Relaxed crystal structures

CuSc4Ta7O24 (P2), relaxed in HSE06:
{"group": "P2", "cell": {"a": 14.343, "b": 5.715, "c": 5.116, "beta": 91.18}, "sites": [["Cu", "1a", 0, 0.2136, 0], ["Ta", "1b", 0, 0.8437, 0.5], ["Ta", "1c", 0.5, 0.6753, 0], ["Ta", "1d", 0.5, 0.3248, 0.5], ["Ta", "2e", 0.1678, 0.6664, 0.0005], ["Ta", "2e", 0.1661, 0.3212, 0.5133], ["Sc", "2e", 0.3327, 0.1739, 0.0032], ["Sc", "2e", 0.3336, 0.8265, 0.5001], ["O", "2e", 0.0797, 0.1015, 0.3732], ["O", "2e", 0.0763, 0.8502, 0.8241], ["O", "2e", 0.1006, 0.3878, 0.8223], ["O", "2e", 0.0899, 0.62, 0.3322], ["O", "2e", 0.4116, 0.1186, 0.3459], ["O", "2e", 0.4118, 0.8821, 0.847], ["O", "2e", 0.4278, 0.3915, 0.817], ["O", "2e", 0.4277, 0.6073, 0.3165], ["O", "2e", 0.7439, 0.117, 0.3417], ["O", "2e", 0.7465, 0.8821, 0.8442], ["O", "2e", 0.7634, 0.3949, 0.8104], ["O", "2e", 0.7581, 0.6078, 0.3114]]}

CuSc5Hf2Ta8O32 (P2), relaxed in HSE06:
{"group": "P2", "cell": {"a": 9.63, "b": 5.709, "c": 10.247, "beta": 91.31}, "sites": [["Cu", "1a", 0, 0.1884, 0], ["Hf", "1b", 0, 0.1703, 0.5], ["Hf", "1c", 0.5, 0.1663, 0], ["Sc", "1d", 0.5, 0.1838, 0.5], ["Sc", "2e", 0.0021, 0.8287, 0.2413], ["Sc", "2e", 0.4971, 0.8226, 0.2535], ["Ta", "2e", 0.2475, 0.6715, -0.0033], ["Ta", "2e", 0.252, 0.677, 0.5036], ["Ta", "2e", 0.2488, 0.3205, 0.2492], ["Ta", "2e", 0.2484, 0.33, 0.7534], ["O", "2e", 0.1242, 0.1081, 0.1847], ["O", "2e", 0.6165, 0.1167, 0.1713], ["O", "2e", 0.1174, 0.1193, 0.6701], ["O", "2e", 0.6153, 0.1208, 0.6712], ["O", "2e", 0.1147, 0.8787, 0.4255], ["O", "2e", 0.619, 0.8872, 0.422], ["O", "2e", 0.1249, 0.8732, 0.9182], ["O", "2e", 0.6139, 0.8783, 0.9232], ["O", "2e", 0.1399, 0.3871, 0.4114], ["O", "2e", 0.6419, 0.3979, 0.4075], ["O", "2e", 0.148, 0.3971, 0.9063], ["O", "2e", 0.6387, 0.3806, 0.9087], ["O", "2e", 0.1477, 0.6066, 0.1596], ["O", "2e", 0.6355, 0.6044, 0.1591], ["O", "2e", 0.1413, 0.607, 0.6598], ["O", "2e", 0.6429, 0.6085, 0.6536]]}

CuSc5Hf2Ta8O32 (C2), relaxed in HSE06:
{"group": "I2", "cell": {"a": 9.629, "b": 11.415, "c": 10.243, "beta": 91.35}, "sites": [["Cu", "2a", 0, 0.0949, 0], ["Hf", "2b", 0, 0.0841, 0.5], ["Hf", "2b", 0, 0.5848, 0.5], ["Sc", "2a", 0, 0.5918, 0], ["Sc", "4c", 0.0028, 0.9147, 0.2416], ["Sc", "4c", 0.498, 0.9108, 0.254], ["Ta", "4c", 0.248, 0.337, -0.004], ["Ta", "4c", 0.2524, 0.3378, 0.5025], ["Ta", "4c", 0.2491, 0.1601, 0.2489], ["Ta", "4c", 0.247, 0.1654, 0.753], ["O", "4c", 0.1253, 0.054, 0.1822], ["O", "4c", 0.6174, 0.0593, 0.1705], ["O", "4c", 0.1168, 0.0593, 0.6709], ["O", "4c", 0.6141, 0.0601, 0.6728], ["O", "4c", 0.1148, 0.9393, 0.4256], ["O", "4c", 0.6184, 0.9431, 0.4234], ["O", "4c", 0.126, 0.9378, 0.9167], ["O", "4c", 0.6138, 0.94, 0.9227], ["O", "4c", 0.139, 0.1918, 0.4088], ["O", "4c", 0.6446, 0.1962, 0.4077], ["O", "4c", 0.1448, 0.2028, 0.9051], ["O", "4c", 0.6398, 0.1925, 0.9111], ["O", "4c", 0.1487, 0.3049, 0.1597], ["O", "4c", 0.6381, 0.3044, 0.1595], ["O", "4c", 0.138, 0.3017, 0.6586], ["O", "4c", 0.6417, 0.3024, 0.6533]]}

KSc3Ta2W2O16 (P2/c), relaxed in r2SCAN:
{"group": "P2/c", "cell": {"a": 20.43, "b": 5.74, "c": 5.089, "beta": 91.6}, "sites": [["K", "2e", 0, 0.2219, 0.25], ["W", "4g", 0.146, 0.6815, 0.2377], ["Sc", "4g", 0.2655, 0.1787, 0.2448], ["Ta", "4g", 0.3826, 0.6779, 0.2468], ["Sc", "2f", 0.5, 0.1766, 0.25], ["O", "4g", 0.0893, 0.1183, 0.6222], ["O", "4g", 0.1004, 0.4165, 0.0315], ["O", "4g", 0.2007, 0.3817, 0.4366], ["O", "4g", 0.2094, 0.1276, 0.8946], ["O", "4g", 0.3206, 0.1158, 0.5908], ["O", "4g", 0.3316, 0.3936, 0.0623], ["O", "4g", 0.4338, 0.3933, 0.4326], ["O", "4g", 0.4446, 0.1167, 0.9038]]}

RbSc3Ta2W2O16 (P2/c), relaxed in HSE06:
{"group": "P2/c", "cell": {"a": 20.756, "b": 5.753, "c": 5.092, "beta": 91.51}, "sites": [["Rb", "2e", 0, 0.2289, 0.25], ["W", "4g", 0.1529, 0.679, 0.2414], ["Sc", "4g", 0.2699, 0.1769, 0.2471], ["Ta", "4g", 0.3848, 0.6762, 0.2479], ["Sc", "2f", 0.5, 0.1746, 0.25], ["O", "4g", 0.0966, 0.1243, 0.6299], ["O", "4g", 0.1084, 0.4165, 0.0357], ["O", "4g", 0.2063, 0.381, 0.4379], ["O", "4g", 0.215, 0.1295, 0.8961], ["O", "4g", 0.324, 0.1175, 0.593], ["O", "4g", 0.335, 0.3929, 0.0646], ["O", "4g", 0.4348, 0.3926, 0.4324], ["O", "4g", 0.4457, 0.1185, 0.9036]]}

CsSc3Ta2W2O16 (P2/c), relaxed in HSE06:
{"group": "P2/c", "cell": {"a": 21.13, "b": 5.768, "c": 5.095, "beta": 91.37}, "sites": [["Cs", "2e", 0, 0.2394, 0.25], ["W", "4g", 0.1596, 0.6788, 0.2447], ["Sc", "4g", 0.2744, 0.1764, 0.2492], ["Ta", "4g", 0.387, 0.6757, 0.2489], ["Sc", "2f", 0.5, 0.174, 0.25], ["O", "4g", 0.1039, 0.1263, 0.6343], ["O", "4g", 0.1161, 0.4163, 0.0399], ["O", "4g", 0.212, 0.3805, 0.4406], ["O", "4g", 0.2205, 0.1296, 0.8987], ["O", "4g", 0.3274, 0.118, 0.5948], ["O", "4g", 0.3382, 0.3927, 0.0661], ["O", "4g", 0.4361, 0.3924, 0.4328], ["O", "4g", 0.4468, 0.119, 0.9039]]}

CsSc3Ta2W2O16 (P2/c), relaxed in r2SCAN:
{"group": "P2/c", "cell": {"a": 21.163, "b": 5.76, "c": 5.094, "beta": 91.4}, "sites": [["Cs", "2e", 0, 0.2411, 0.25], ["W", "4g", 0.1591, 0.6811, 0.2423], ["Sc", "4g", 0.2742, 0.1779, 0.2478], ["Ta", "4g", 0.3869, 0.6772, 0.2483], ["Sc", "2f", 0.5, 0.1757, 0.25], ["O", "4g", 0.1035, 0.1217, 0.6297], ["O", "4g", 0.1155, 0.4164, 0.0375], ["O", "4g", 0.212, 0.3809, 0.4402], ["O", "4g", 0.2201, 0.1275, 0.8981], ["O", "4g", 0.3273, 0.1165, 0.5932], ["O", "4g", 0.3379, 0.3933, 0.0646], ["O", "4g", 0.4363, 0.393, 0.433], ["O", "4g", 0.4466, 0.1174, 0.9043]]}

CsSc3Ta2W2O16 (C2/c), relaxed in HSE06:
{"group": "C2/c", "cell": {"a": 42.725, "b": 5.764, "c": 5.096, "beta": 98.39}, "sites": [["Cs", "4d", 0.75, 0.25, 0], ["W", "8f", 0.8298, 0.6792, 0.07], ["Sc", "8f", 0.8872, 0.1765, 0.1336], ["Ta", "8f", 0.9435, 0.6758, 0.191], ["Sc", "4e", 0, 0.1741, 0.25], ["O", "8f", 0.802, 0.1253, 0.432], ["O", "8f", 0.8081, 0.4169, 0.8423], ["O", "8f", 0.856, 0.3803, 0.293], ["O", "8f", 0.8603, 0.1296, 0.7556], ["O", "8f", 0.9137, 0.1179, 0.5063], ["O", "8f", 0.9191, 0.3928, 0.9831], ["O", "8f", 0.9681, 0.3924, 0.4001], ["O", "8f", 0.9734, 0.119, 0.8766]]}

RbSc3Ta2Te2O16 (P2/c), relaxed in r2SCAN:
{"group": "P2/c", "cell": {"a": 20.93, "b": 5.701, "c": 5.13, "beta": 91.94}, "sites": [["Rb", "2e", 0, 0.2041, 0.25], ["Te", "4g", 0.154, 0.666, 0.2518], ["Sc", "4g", 0.2709, 0.1727, 0.2399], ["Ta", "4g", 0.3855, 0.6763, 0.2467], ["Sc", "2f", 0.5, 0.1761, 0.25], ["O", "4g", 0.0965, 0.1269, 0.6283], ["O", "4g", 0.1111, 0.3996, 0.0722], ["O", "4g", 0.2091, 0.4006, 0.4397], ["O", "4g", 0.2181, 0.1258, 0.8952], ["O", "4g", 0.3248, 0.1167, 0.5876], ["O", "4g", 0.3363, 0.3904, 0.0621], ["O", "4g", 0.4355, 0.393, 0.4343], ["O", "4g", 0.446, 0.1165, 0.9031]]}

K2CuSc5Ta2W6O32 (P2), relaxed in r2SCAN:
{"group": "P2", "cell": {"a": 20.407, "b": 5.766, "c": 5.049, "beta": 91.43}, "sites": [["K", "1a", 0, 0.2195, 0], ["K", "1b", 0, 0.78, 0.5], ["Cu", "1c", 0.5, 0.1853, 0], ["Sc", "1d", 0.5, 0.8523, 0.5], ["W", "2e", 0.1463, 0.6821, 0.9919], ["W", "2e", 0.1468, 0.3174, 0.4928], ["Sc", "2e", 0.2667, 0.1813, 1.0006], ["Sc", "2e", 0.266, 0.8209, 0.4959], ["W", "2e", 0.3841, 0.6697, 0.9978], ["Ta", "2e", 0.3846, 0.3212, 0.4943], ["O", "2e", 0.0897, 0.12, 0.3753], ["O", "2e", 0.0893, 0.8796, 0.8747], ["O", "2e", 0.1011, 0.4157, 0.7884], ["O", "2e", 0.1012, 0.5839, 0.2885], ["O", "2e", 0.2014, 0.3821, 0.1896], ["O", "2e", 0.2014, 0.6176, 0.6895], ["O", "2e", 0.2102, 0.1264, 0.6499], ["O", "2e", 0.2098, 0.8737, 0.1478], ["O", "2e", 0.321, 0.115, 0.3458], ["O", "2e", 0.3226, 0.8737, 0.851], ["O", "2e", 0.332, 0.3943, 0.8122], ["O", "2e", 0.3297, 0.6076, 0.3015], ["O", "2e", 0.4314, 0.403, 0.1752], ["O", "2e", 0.4319, 0.617, 0.6822], ["O", "2e", 0.445, 0.1207, 0.6504], ["O", "2e", 0.4403, 0.8675, 0.1536]]}

CsSc3Nb2W2O16 (P2/c), relaxed in HSE06:
{"group": "P2/c", "cell": {"a": 21.144, "b": 5.767, "c": 5.08, "beta": 91.22}, "sites": [["Cs", "2e", 0, 0.2397, 0.25], ["W", "4g", 0.1597, 0.6794, 0.2443], ["Sc", "4g", 0.2746, 0.1793, 0.2462], ["Nb", "4g", 0.3871, 0.6802, 0.248], ["Sc", "2f", 0.5, 0.1789, 0.25], ["O", "4g", 0.104, 0.1263, 0.6332], ["O", "4g", 0.1163, 0.4159, 0.0405], ["O", "4g", 0.2122, 0.3816, 0.4396], ["O", "4g", 0.2206, 0.1287, 0.8971], ["O", "4g", 0.3278, 0.1179, 0.5925], ["O", "4g", 0.3382, 0.3925, 0.0623], ["O", "4g", 0.4363, 0.3924, 0.4351], ["O", "4g", 0.4466, 0.1188, 0.9039]]}

Rb2LiSc5Ta2W6O32 (P2), relaxed in HSE06:
{"group": "P2", "cell": {"a": 20.742, "b": 5.791, "c": 5.043, "beta": 91.27}, "sites": [["Rb", "1a", 0, 0.2275, 0], ["Rb", "1b", 0, 0.7729, 0.5], ["Li", "1c", 0.5, 0.2162, 0], ["Sc", "1d", 0.5, 0.8539, 0.5], ["W", "2e", 0.1531, 0.6803, 0.9959], ["W", "2e", 0.1537, 0.3201, 0.4972], ["Sc", "2e", 0.271, 0.1811, 0.0035], ["Sc", "2e", 0.2703, 0.8228, 0.4975], ["W", "2e", 0.3861, 0.6684, 1.0013], ["Ta", "2e", 0.3871, 0.3192, 0.4975], ["O", "2e", 0.0971, 0.1265, 0.3832], ["O", "2e", 0.0965, 0.874, 0.8828], ["O", "2e", 0.109, 0.4165, 0.7931], ["O", "2e", 0.109, 0.5839, 0.2929], ["O", "2e", 0.2069, 0.3822, 0.1916], ["O", "2e", 0.2067, 0.6189, 0.6907], ["O", "2e", 0.2156, 0.1285, 0.6524], ["O", "2e", 0.2152, 0.872, 0.1495], ["O", "2e", 0.3239, 0.1161, 0.3481], ["O", "2e", 0.3263, 0.8695, 0.8525], ["O", "2e", 0.335, 0.3933, 0.8151], ["O", "2e", 0.3331, 0.6092, 0.3031], ["O", "2e", 0.4317, 0.4026, 0.1779], ["O", "2e", 0.433, 0.6139, 0.6869], ["O", "2e", 0.4455, 0.1182, 0.6464], ["O", "2e", 0.4412, 0.8624, 0.1536]]}

RbSc3Ta2W2O16 (C2/m), relaxed in HSE06:
{"group": "C2/m", "cell": {"a": 10.488, "b": 6.027, "c": 12.117, "beta": 89.44}, "sites": [["Rb", "2c", 0, 0, 0.5], ["Sc", "2b", 0, 0.5, 0], ["Ta", "4e", 0.25, 0.25, 0], ["Sc", "4i", 0.0066, 0, 0.1875], ["W", "4i", 0.3343, 0, 0.3219], ["O", "4i", 0.3264, 0, 0.0851], ["O", "4i", 0.8227, 0, 0.0877], ["O", "8j", 0.0921, 0.2481, 0.0855], ["O", "4i", 0.1678, 0, 0.2861], ["O", "8j", 0.4166, 0.2478, 0.28], ["O", "4i", 0.337, 0, 0.4636]]}

RbSc3Ta2W2O16 (C2/c), relaxed in HSE06:
{"group": "C2/c", "cell": {"a": 42.029, "b": 5.747, "c": 5.094, "beta": 98.82}, "sites": [["Rb", "4d", 0.75, 0.25, 0], ["W", "8f", 0.8265, 0.6798, 0.0588], ["Sc", "8f", 0.885, 0.177, 0.1265], ["Ta", "8f", 0.9424, 0.6763, 0.1875], ["Sc", "4e", 0, 0.1747, 0.25], ["O", "8f", 0.7984, 0.1223, 0.4201], ["O", "8f", 0.8042, 0.418, 0.8283], ["O", "8f", 0.8531, 0.3804, 0.2836], ["O", "8f", 0.8576, 0.1297, 0.7471], ["O", "8f", 0.912, 0.1174, 0.5006], ["O", "8f", 0.9176, 0.3929, 0.9779], ["O", "8f", 0.9674, 0.3926, 0.3984], ["O", "8f", 0.9729, 0.1184, 0.8752]]}
